Relaxed structures: Pnma YScO3(110) on C2/c SnNb2O6(100)

1 cell of YScO3(110) on 2 of SnNb2O6(100), with [001] along [001]; the film is strained by +2.5% and +0.1% in the plane and −0.8% along its normal. The learned potential PET-MAD placed the film on the substrate, for up to three pairs of terminations. DFT then relaxed up to 6 Å on each side of the interface, with the rest of the substrate held and the rest of the film rigid, and the same atoms of each slab alone.

The interface (24 Nb, 120 O, 16 Sc, 12 Sn and 16 Y atoms), relaxed in r2SCAN+rVV10:
188
Lattice="0 5.5504 0 -9.7528 0 0 0 0 57.6" pbc="T T F"
Sn -8.751 0.714 6.732
Sn -3.874 0.714 6.732
O -7.778 4.568 7.505
O -2.902 4.568 7.505
O -7.14 1.699 7.626
O -2.263 1.699 7.626
O -4.956 0.149 8.582
O -0.079 0.149 8.582
O -9.644 2.809 8.674
O -4.768 2.809 8.674
Nb -8.487 4.153 9.14
Nb -3.611 4.153 9.14
Nb -6.218 1.459 9.177
Nb -1.342 1.459 9.177
O -7.039 3.182 10.039
O -2.163 3.182 10.039
O -7.567 0.389 10.067
O -2.691 0.389 10.067
O -9.501 4.394 11.042
O -4.625 4.394 11.042
O -5.158 1.603 11.102
O -0.281 1.603 11.102
Nb -8.583 0.624 11.944
Nb -3.706 0.624 11.944
Nb -6.046 3.399 11.944
Nb -1.17 3.399 11.944
O -7.517 2.053 12.402
O -2.641 2.053 12.402
O -7.112 4.829 12.402
O -2.236 4.829 12.402
O -9.366 0.192 13.601
O -4.489 0.192 13.601
O -5.263 2.967 13.601
O -0.387 2.967 13.601
Sn -6.017 1.088 14.837
Sn -1.141 1.088 14.837
Sn -8.612 3.863 14.837
Sn -3.736 3.863 14.837
O -9.366 1.984 16.073
O -4.489 1.984 16.073
O -5.263 4.759 16.073
O -0.387 4.759 16.073
O -7.517 0.122 17.272
O -2.641 0.122 17.272
O -7.112 2.897 17.272
O -2.236 2.897 17.272
Nb -8.583 1.551 17.73
Nb -3.706 1.551 17.73
Nb -6.046 4.326 17.73
Nb -1.17 4.326 17.73
O -5.183 0.594 18.58
O -0.307 0.594 18.58
O -9.446 3.369 18.58
O -4.569 3.369 18.58
O -7.621 1.731 19.633
O -2.745 1.731 19.633
O -7.008 4.506 19.633
O -2.131 4.506 19.633
Nb -6.144 0.774 20.483
Nb -1.268 0.774 20.483
Nb -8.485 3.55 20.483
Nb -3.608 3.55 20.483
O -5.079 2.203 20.941
O -0.203 2.203 20.941
O -9.55 4.978 20.941
O -4.674 4.978 20.941
O -6.928 0.342 22.139
O -2.051 0.342 22.139
O -7.702 3.117 22.139
O -2.825 3.117 22.139
Sn -8.455 1.238 23.376
Sn -3.579 1.238 23.376
Sn -6.174 4.013 23.376
Sn -1.298 4.013 23.376
O -6.928 2.134 24.612
O -2.051 2.134 24.612
O -7.702 4.909 24.612
O -2.825 4.909 24.612
O -5.079 0.272 25.811
O -0.203 0.272 25.811
O -9.55 3.047 25.811
O -4.674 3.047 25.811
Nb -6.147 1.694 26.257
Nb -1.273 1.694 26.274
Nb -8.48 4.475 26.261
Nb -3.593 4.461 26.283
O -7.633 0.754 27.092
O -7.016 3.513 27.1
O -2.706 0.71 27.186
O -2.146 3.491 27.154
O -4.575 4.672 28.144
O -5.185 1.892 28.178
O -0.309 1.903 28.163
O -9.474 4.652 28.177
Nb -8.533 0.95 29.037
Nb -6.029 3.693 29.006
Nb -3.736 0.939 29.052
Nb -1.069 3.621 29.051
O -7.103 5.162 29.414
O -7.546 2.426 29.517
O -2.586 2.286 29.603
O -2.314 4.947 29.617
O -9.391 0.501 30.596
O -5.175 3.314 30.592
O -4.429 0.409 30.668
O -0.291 3.253 30.73
Sn -3.497 4.224 31.36
Sn -8.346 4.229 31.671
Y -0.621 1.469 32.469
O -8.349 2.439 32.912
O -0.101 4.931 33.051
O -2.561 0.647 33.29
Sc -6.875 1.54 33.962
Sc -1.966 4.387 33.988
O -0.888 2.592 34.456
O -3.661 3.589 34.754
Y -8.736 4.08 34.848
O -5.375 0.617 35.008
O -6.686 3.139 35.102
O -8.185 0.713 35.222
Y -3.315 1.503 35.208
O -1.212 5.24 35.636
Sc -5.136 4.319 35.993
Sc -0.258 1.451 36.181
O -8.945 3.101 36.78
Y -6.849 1.573 37.03
O -2.027 2.164 37.024
O -3.693 5.335 37.217
O -4.877 2.615 37.322
O -6.547 4.962 37.511
Y -1.717 4.316 37.602
O -9.406 0.384 37.851
Sc -3.451 1.476 38.412
Sc -8.327 4.253 38.413
O -7.263 2.541 38.992
O -0.371 3.537 39.294
Y -5.234 4.157 39.284
O -1.991 0.415 39.515
O -3.218 3.188 39.599
O -4.859 0.757 39.826
Y -9.727 1.393 39.83
O -7.736 5.323 40.138
Sc -6.648 1.475 40.707
Sc -1.771 4.253 40.709
O -5.557 3.179 41.281
Y -3.572 1.564 41.585
O -8.438 2.192 41.593
O -0.324 5.316 41.821
O -1.555 2.541 41.902
Y -8.061 4.345 42.133
O -3.173 4.967 42.126
O -6.037 0.411 42.427
Sc -0.094 1.476 43.004
Sc -4.97 4.253 43.005
O -3.906 2.541 43.583
O -6.766 3.537 43.886
Y -1.877 4.157 43.876
O -8.386 0.415 44.107
O -9.614 3.188 44.191
O -1.503 0.757 44.418
Y -6.37 1.393 44.422
O -4.379 5.323 44.73
Sc -3.291 1.475 45.299
Sc -8.167 4.253 45.301
O -2.205 3.167 45.846
Y -0.162 1.559 46.135
O -5.081 2.202 46.186
O -6.745 5.383 46.395
O -7.935 2.554 46.479
Y -4.783 4.35 46.686
O -9.596 4.961 46.663
O -2.694 0.373 46.982
Sc -1.626 4.254 47.472
Sc -6.493 1.546 47.71
O -0.572 2.546 48.107
Y -8.307 4.287 48.477
O -4.957 0.388 48.608
O -3.383 3.476 48.561
O -6.255 3.38 48.674
O -7.938 0.806 48.995
Y -2.893 1.258 49.059
O -0.999 5.4 49.182
Sc -4.781 4.355 49.736
Sc -9.6 1.679 49.756
O -9.059 3.499 50.411
O -1.652 2.077 50.733
O -3.377 5.15 50.84
Y -1.433 4.164 50.886

The strained slab of Pnma YScO3(110) alone (48 O, 16 Sc and 16 Y atoms), relaxed in r2SCAN+rVV10:
80
Lattice="0 5.5504 0 -9.7528 0 0 0 0 32" pbc="T T F"
Y -0.411 1.372 6.987
O -8.226 2.375 7.014
O -0.203 4.839 7.117
O -2.546 0.712 7.448
Sc -6.829 1.579 8.125
Sc -2.006 4.446 8.106
O -0.862 2.627 8.681
Y -8.722 4.031 8.805
O -3.674 3.575 8.853
O -5.36 0.61 9.186
O -8.243 0.706 9.278
O -6.667 3.155 9.26
Y -3.296 1.509 9.383
O -1.279 5.322 9.749
Sc -5.12 4.32 10.142
Sc -0.232 1.477 10.385
O -8.915 3.146 10.876
Y -6.833 1.577 11.167
O -2.012 2.188 11.192
O -3.674 5.329 11.371
O -4.864 2.61 11.461
Y -1.69 4.334 11.732
O -6.525 4.977 11.665
O -9.386 0.394 12.002
Sc -3.434 1.478 12.554
Sc -8.31 4.255 12.555
O -7.246 2.543 13.133
O -0.354 3.539 13.437
Y -5.217 4.159 13.426
O -1.974 0.417 13.657
O -3.201 3.189 13.741
O -4.843 0.759 13.968
Y -9.71 1.395 13.972
O -7.719 5.324 14.28
Sc -6.631 1.477 14.849
Sc -1.754 4.255 14.851
O -5.54 3.18 15.423
Y -3.555 1.566 15.727
O -8.421 2.194 15.735
O -1.538 2.542 16.044
O -0.307 5.318 15.963
Y -8.044 4.347 16.275
O -3.156 4.969 16.268
O -6.02 0.413 16.569
Sc -0.077 1.478 17.146
Sc -4.953 4.255 17.147
O -3.889 2.543 17.725
O -6.75 3.539 18.028
Y -1.86 4.159 18.018
O -8.37 0.417 18.249
O -9.597 3.189 18.333
O -1.486 0.759 18.56
Y -6.353 1.395 18.564
O -4.362 5.324 18.872
Sc -3.274 1.477 19.441
Sc -8.15 4.255 19.443
O -2.188 3.169 19.988
Y -0.145 1.561 20.277
O -5.064 2.204 20.328
O -6.728 5.385 20.537
O -7.918 2.555 20.621
Y -4.766 4.351 20.828
O -9.579 4.963 20.805
O -2.677 0.375 21.124
Sc -1.609 4.255 21.614
Sc -6.476 1.547 21.852
O -0.555 2.548 22.249
Y -8.29 4.289 22.619
O -3.366 3.478 22.703
O -4.94 0.389 22.75
O -6.238 3.382 22.816
O -7.921 0.807 23.137
Y -2.876 1.26 23.201
O -0.982 5.401 23.324
Sc -9.584 1.681 23.898
Sc -4.764 4.357 23.878
O -9.043 3.501 24.553
O -1.635 2.079 24.875
Y -1.416 4.166 25.028
O -3.36 5.151 24.983

The interface (24 Nb, 120 O, 16 Sc, 12 Sn and 16 Y atoms), relaxed in r2SCAN+rVV10:
188
Lattice="0 5.5504 0 -9.7528 0 0 0 0 57.6" pbc="T T F"
Sn -8.751 0.714 6.578
Sn -3.874 0.714 6.578
O -7.778 4.568 7.351
O -2.902 4.568 7.351
O -7.14 1.699 7.472
O -2.263 1.699 7.472
O -4.956 0.149 8.428
O -0.079 0.149 8.428
O -9.644 2.809 8.52
O -4.768 2.809 8.52
Nb -6.218 1.459 9.023
Nb -1.342 1.459 9.023
Nb -8.487 4.153 8.987
Nb -3.611 4.153 8.987
O -7.567 0.389 9.914
O -2.691 0.389 9.914
O -7.039 3.182 9.886
O -2.163 3.182 9.886
O -5.158 1.603 10.948
O -0.281 1.603 10.948
O -9.501 4.394 10.888
O -4.625 4.394 10.888
Nb -8.583 0.624 11.79
Nb -3.706 0.624 11.79
Nb -6.046 3.399 11.79
Nb -1.17 3.399 11.79
O -7.517 2.053 12.248
O -2.641 2.053 12.248
O -7.112 4.829 12.248
O -2.236 4.829 12.248
O -9.366 0.192 13.447
O -4.489 0.192 13.447
O -5.263 2.967 13.447
O -0.387 2.967 13.447
Sn -6.017 1.088 14.683
Sn -1.141 1.088 14.683
Sn -8.612 3.863 14.683
Sn -3.736 3.863 14.683
O -9.366 1.984 15.919
O -4.489 1.984 15.919
O -5.263 4.759 15.919
O -0.387 4.759 15.919
O -7.517 0.122 17.118
O -2.641 0.122 17.118
O -7.112 2.897 17.118
O -2.236 2.897 17.118
Nb -8.583 1.551 17.576
Nb -3.706 1.551 17.576
Nb -6.046 4.326 17.576
Nb -1.17 4.326 17.576
O -5.183 0.594 18.426
O -0.307 0.594 18.426
O -9.446 3.369 18.426
O -4.569 3.369 18.426
O -7.621 1.731 19.479
O -2.745 1.731 19.479
O -7.008 4.506 19.479
O -2.131 4.506 19.479
Nb -6.144 0.774 20.329
Nb -1.268 0.774 20.329
Nb -8.485 3.55 20.329
Nb -3.608 3.55 20.329
O -5.079 2.203 20.787
O -0.203 2.203 20.787
O -9.55 4.978 20.787
O -4.674 4.978 20.787
O -6.928 0.342 21.986
O -2.051 0.342 21.986
O -7.702 3.117 21.986
O -2.825 3.117 21.986
Sn -8.455 1.238 23.222
Sn -3.579 1.238 23.222
Sn -6.174 4.013 23.222
Sn -1.298 4.013 23.222
O -6.928 2.134 24.458
O -2.051 2.134 24.458
O -7.702 4.909 24.458
O -2.825 4.909 24.458
O -5.079 0.272 25.657
O -0.203 0.272 25.657
O -9.55 3.047 25.657
O -4.674 3.047 25.657
Nb -6.137 1.702 26.107
Nb -1.278 1.687 26.112
Nb -8.48 4.471 26.116
Nb -3.594 4.466 26.129
O -7.009 3.517 26.947
O -7.608 0.737 26.99
O -2.698 0.693 27.031
O -2.144 3.481 26.972
O -5.166 1.894 28.009
O -0.295 1.868 27.998
O -9.472 4.682 28.019
O -4.58 4.674 27.992
Nb -8.554 0.949 28.869
Nb -3.736 0.942 28.905
Nb -1.095 3.627 28.879
Nb -6.013 3.685 28.871
O -7.47 2.341 29.3
O -7.13 5.096 29.347
O -2.609 2.303 29.383
O -2.334 4.948 29.523
O -0.235 3.155 30.394
O -5.101 3.333 30.437
O -4.465 0.471 30.537
O -9.224 0.532 30.606
Sn -3.514 4.327 31.268
Sn -8.145 4.652 31.69
Y -0.118 2.04 32.364
O -0.186 4.258 32.722
O -2.04 1.31 32.907
O -7.957 0.726 33.027
Sc -6.744 2.167 33.829
Sc -1.661 5.047 33.755
O -5.216 3.408 34.134
Y -3.399 2.139 34.59
O -8.383 2.913 34.599
O -1.609 3.321 35.029
O -3.252 0 35.084
O -0.428 0.387 35.062
Y -8.181 5.088 35.145
O -6.162 0.875 35.253
Sc -4.987 4.736 35.852
Sc -0.113 2.207 35.957
O -3.979 3.09 36.575
O -6.786 4.11 36.763
Y -1.903 4.845 36.859
O -8.368 1.053 37.061
O -9.619 3.845 37.188
O -1.504 1.443 37.384
Y -6.317 1.967 37.37
O -4.382 0.36 37.627
Sc -8.164 4.87 38.249
Sc -3.287 2.094 38.25
O -2.223 3.806 38.829
Y -0.194 2.19 39.121
O -5.084 2.809 39.132
O -6.704 0.381 39.352
O -7.931 3.159 39.436
O -9.573 0.039 39.663
Y -4.687 4.953 39.667
O -2.696 1.024 39.975
Sc -6.484 2.093 40.546
Sc -1.608 4.872 40.544
O -0.517 3.168 41.118
O -3.398 4.155 41.431
Y -8.285 4.783 41.422
O -5.037 1.031 41.658
O -6.268 3.806 41.739
O -7.886 1.379 41.963
Y -3.022 2.002 41.971
O -0.998 0.385 42.264
Sc -9.683 2.094 42.842
Sc -4.807 4.87 42.841
O -8.619 3.806 43.42
Y -6.59 2.19 43.713
O -1.727 2.809 43.724
O -3.347 0.381 43.944
O -4.575 3.159 44.028
O -6.216 0.039 44.255
Y -1.331 4.953 44.259
O -9.092 1.024 44.567
Sc -3.127 2.093 45.138
Sc -8.004 4.872 45.136
O -6.89 3.163 45.736
O -0.045 4.18 46.013
Y -4.976 4.737 45.999
O -1.637 1.044 46.133
O -2.929 3.824 46.352
O -4.512 1.319 46.643
Y -9.381 2.029 46.556
O -7.407 0.368 46.794
Sc -1.453 4.981 47.346
Sc -6.319 1.958 47.533
O -5.196 3.709 48.081
O -8.067 2.741 48.28
Y -3.161 2.422 48.402
O -0.026 0.487 48.461
O -1.15 3.26 48.516
O -2.843 0.28 48.807
Y -7.889 4.879 48.776
O -6.134 0.674 49.257
Sc -4.551 4.993 49.468
Sc -9.583 2.28 49.77
O -3.368 3.681 50.286
Y -1.353 4.967 50.429
O -9.107 4.098 50.474
O -0.956 1.361 51.021

The strained slab of Pnma YScO3(110) alone (48 O, 16 Sc and 16 Y atoms), relaxed in r2SCAN+rVV10:
80
Lattice="0 5.5504 0 -9.7528 0 0 0 0 32" pbc="T T F"
O -0.582 4.124 6.7
O -2.193 1.317 7.225
Y -0.194 2.171 7.258
O -7.947 0.893 7.419
Sc -1.725 5.045 7.931
Sc -6.766 2.208 8.232
O -5.177 3.432 8.442
Y -3.418 2.095 8.92
O -8.461 3.041 8.898
O -0.406 0.485 9.181
O -1.537 3.263 9.242
Y -8.152 5.187 9.303
O -3.248 5.505 9.407
O -6.127 0.92 9.617
Sc -4.995 4.718 10.155
Sc -0.107 2.199 10.346
O -3.908 3.132 10.901
O -6.799 4.082 11.049
Y -1.943 4.793 11.144
O -8.384 1.041 11.35
O -9.678 3.81 11.568
O -1.516 1.395 11.676
Y -6.333 1.951 11.705
O -4.4 0.366 11.946
Sc -3.299 2.077 12.559
Sc -8.176 4.854 12.557
O -2.235 3.789 13.137
Y -0.206 2.173 13.43
O -5.096 2.793 13.44
O -6.716 0.365 13.66
O -7.944 3.143 13.744
O -9.585 0.023 13.971
Y -4.7 4.937 13.976
O -2.708 1.008 14.283
Sc -6.497 2.077 14.854
Sc -1.621 4.856 14.852
O -0.53 3.152 15.426
O -3.41 4.138 15.739
Y -8.297 4.766 15.73
O -5.049 1.014 15.966
O -6.28 3.79 16.048
O -7.899 1.363 16.272
Y -3.034 1.985 16.279
O -1.01 0.369 16.572
Sc -4.819 4.854 17.149
Sc -9.695 2.077 17.15
O -8.631 3.789 17.729
Y -6.602 2.173 18.021
O -1.739 2.793 18.032
O -3.359 0.365 18.252
O -4.587 3.143 18.336
O -6.228 0.023 18.563
Y -1.343 4.937 18.567
O -9.104 1.008 18.875
Sc -3.14 2.077 19.446
Sc -8.017 4.856 19.444
O -6.903 3.146 20.044
O -0.058 4.163 20.322
Y -4.988 4.72 20.307
O -1.649 1.028 20.441
O -2.942 3.808 20.66
Y -9.394 2.013 20.864
O -4.524 1.303 20.951
O -7.42 0.352 21.102
Sc -1.466 4.965 21.654
Sc -6.331 1.941 21.841
O -5.209 3.693 22.39
O -8.08 2.725 22.588
Y -3.174 2.406 22.71
O -0.038 0.47 22.769
O -1.162 3.244 22.824
O -2.856 0.263 23.115
Y -7.902 4.862 23.084
O -6.146 0.658 23.565
Sc -4.563 4.977 23.776
Sc -9.595 2.264 24.078
O -3.38 3.665 24.595
Y -1.366 4.951 24.737
O -9.12 4.082 24.782
O -0.968 1.345 25.329
